Relaxed point defects in Ca2Nb2O7 (Fd-3m)

Each is one defect in a periodic cell, named by the atoms that it adds and removes. Nearby atoms may have rearranged, and its site needn't be the most stable one. Unless it was free, the lattice is the bulk crystal's, which may come from another functional.

One Nb vacancy (Ca16Nb15O56, net moment 3 μB), relaxed in r2SCAN:
87
Lattice="0 10.4347 0 -10.4347 0 0 -10.4347 10.4347 10.4347" pbc="T T T"
Nb -2.621 2.621 0
Ca -5.185 5.185 0
Nb -7.802 7.802 0
Ca -2.528 7.882 0.011
Ca -10.416 10.416 0
Nb -5.297 0.167 0.106
O -6.434 9.071 0.633
O -1.31 3.93 0.716
O -3.866 6.523 1.203
O -6.019 1.339 1.32
O -1.888 1.316 1.299
O -3.942 3.303 1.269
O -9.175 4.383 1.315
O -11.08 6.523 1.315
O -9.078 8.506 1.288
O -3.905 9.725 1.276
O -9.148 11.706 1.329
O -7.043 6.528 1.398
O -11.712 9.121 1.894
O -6.474 4.034 2.015
Nb -8.007 5.158 2.453
Ca -5.125 7.915 2.512
Nb -10.418 7.891 2.645
Nb -2.667 10.462 2.608
Ca -10.505 12.959 2.615
Ca -13.04 5.232 2.652
Ca -7.845 10.536 2.728
Nb -5.136 2.821 2.791
O -3.93 11.725 3.296
O -8.984 6.579 3.354
O -4.268 3.906 3.882
O -11.595 7.095 3.939
O -6.521 9.086 3.886
O -13.728 9.216 3.922
O -9.692 9.187 3.89
O -11.736 11.2 3.876
O -11.681 14.353 3.923
O -8.383 4.035 3.997
O -6.486 12.366 3.953
O -14.217 6.662 4.146
O -6.235 6.15 4.612
O -9.148 11.756 4.561
Nb -13.129 7.699 5.133
Ca -8.045 8.045 5.217
Ca -15.635 10.38 5.205
Nb -10.519 10.519 5.217
Ca -13.104 13.104 5.217
Ca -10.38 15.635 5.229
Nb -7.699 13.129 5.302
O -6.15 6.235 5.823
O -11.756 9.148 5.874
O -6.662 14.217 6.289
O -14.469 8.383 6.438
O -12.366 6.486 6.482
O -9.187 9.692 6.544
O -7.095 11.595 6.495
O -14.353 11.681 6.511
O -9.216 13.728 6.513
O -9.086 16.956 6.549
O -11.2 11.736 6.559
O -14.34 14.703 6.553
O -17.014 8.984 7.08
O -11.725 14.364 7.139
Nb -13.256 15.57 7.644
Ca -10.536 7.845 7.707
Nb -7.891 10.418 7.79
Ca -12.959 10.505 7.819
Ca -15.667 13.04 7.783
Nb -10.462 13.102 7.827
Ca -18.35 15.559 7.922
Nb -15.593 8.007 7.982
O -14.468 16.909 8.42
O -9.121 11.712 8.541
O -16.962 17.478 9.037
O -11.706 9.148 9.106
O -14.818 9.175 9.12
O -16.958 11.08 9.12
O -11.751 12.322 9.135
O -11.773 16.454 9.115
O -18.94 19.513 9.146
O -16.958 14.301 9.232
O -9.725 14.339 9.159
O -13.738 14.376 9.165
O -14.365 11.745 9.719
O -19.506 16.869 9.802
Nb -10.602 15.732 10.329
Ca -18.316 12.963 10.424
